Relaxed structures: Pm-3m NdCd(110) on Fm-3m CdF2(110)

1 cell of NdCd(110) on 1 of CdF2(110), with [001] along [1-10]; the film is strained by −0.5% and −0.5% in the plane and +0.7% along its normal. The learned potential PET-MAD placed the film on the substrate, for up to three pairs of terminations. DFT then relaxed up to 6 Å on each side of the interface, with the rest of the substrate held and the rest of the film rigid, and the same atoms of each slab alone.

The interface (15 Cd, 20 F and 5 Nd atoms), relaxed in r2SCAN+rVV10:
40
Lattice="3.8031 0 0 0 5.3784 0 0 0 44.8" pbc="T T F"
F 0.003 1.417 6.9
F 3.801 3.964 6.894
Cd 1.903 2.69 7.091
Cd 3.802 5.378 8.741
F 1.902 1.318 8.873
F 1.9 4.059 8.876
F 3.802 1.342 10.721
F 3.801 4.034 10.721
Cd 1.901 2.689 10.757
Cd 0 0 12.622
F 1.902 1.345 12.622
F 1.902 4.034 12.622
F 0 1.345 14.524
Cd 1.902 2.689 14.524
F 0 4.034 14.524
Cd 0 0 16.425
F 1.902 1.345 16.425
F 1.902 4.034 16.425
F 0 1.345 18.327
Cd 1.902 2.689 18.327
F 0 4.034 18.327
F 1.901 1.339 20.221
F 1.901 4.037 20.224
Cd 3.802 5.377 20.241
Cd 1.901 2.686 22.074
F 3.802 1.329 22.154
F 3.802 4.048 22.159
F 1.902 1.433 24.028
F 1.902 3.924 24.037
Cd 0 5.371 24.141
Nd 1.902 2.672 25.994
Cd 0.001 5.364 26.937
Cd 0.001 2.669 28.887
Nd 1.902 5.358 29.465
Nd 1.902 2.67 32.036
Cd 0.001 5.36 32.036
Nd 1.898 5.358 34.742
Cd 0.003 2.671 35.08
Cd 0.002 5.363 37.45
Nd 1.901 2.671 37.772

The slab of Fm-3m CdF2(110) alone (10 Cd and 20 F atoms), relaxed in r2SCAN+rVV10:
30
Lattice="3.8031 0 0 0 5.3784 0 0 0 30.24" pbc="T T F"
F 0.003 1.417 6.544
F 3.801 3.964 6.538
Cd 1.903 2.69 6.735
Cd 3.802 5.378 8.385
F 1.902 1.318 8.517
F 1.9 4.059 8.52
F 3.802 1.342 10.365
Cd 1.901 2.689 10.401
F 3.801 4.034 10.365
Cd 0 0 12.266
F 1.902 1.345 12.266
F 1.902 4.034 12.266
F 0 1.345 14.168
Cd 1.902 2.689 14.168
F 0 4.034 14.168
Cd 0 0 16.069
F 1.902 1.345 16.069
F 1.902 4.034 16.069
F 0 1.345 17.971
Cd 1.902 2.689 17.971
F 0 4.034 17.971
Cd 3.802 5.378 19.837
F 1.901 1.347 19.874
F 1.901 4.03 19.874
F 3.802 1.366 21.725
F 0 4.009 21.724
Cd 1.901 2.687 21.837
Cd 3.803 5.376 23.502
F 1.9 1.271 23.684
F 1.902 4.103 23.684

The strained slab of Pm-3m NdCd(110) alone (5 Cd and 5 Nd atoms), relaxed in r2SCAN+rVV10:
10
Lattice="3.8031 0 0 0 5.3784 0 0 0 25.6" pbc="T T F"
Nd 1.907 2.66 7.448
Cd 0.006 5.349 7.359
Nd 1.908 5.348 10.033
Cd 0.005 2.658 10.086
Nd 1.907 2.659 12.796
Cd 0.005 5.348 12.796
Nd 1.902 5.347 15.501
Cd 0.007 2.66 15.839
Cd 0.006 5.352 18.209
Nd 1.905 2.66 18.532
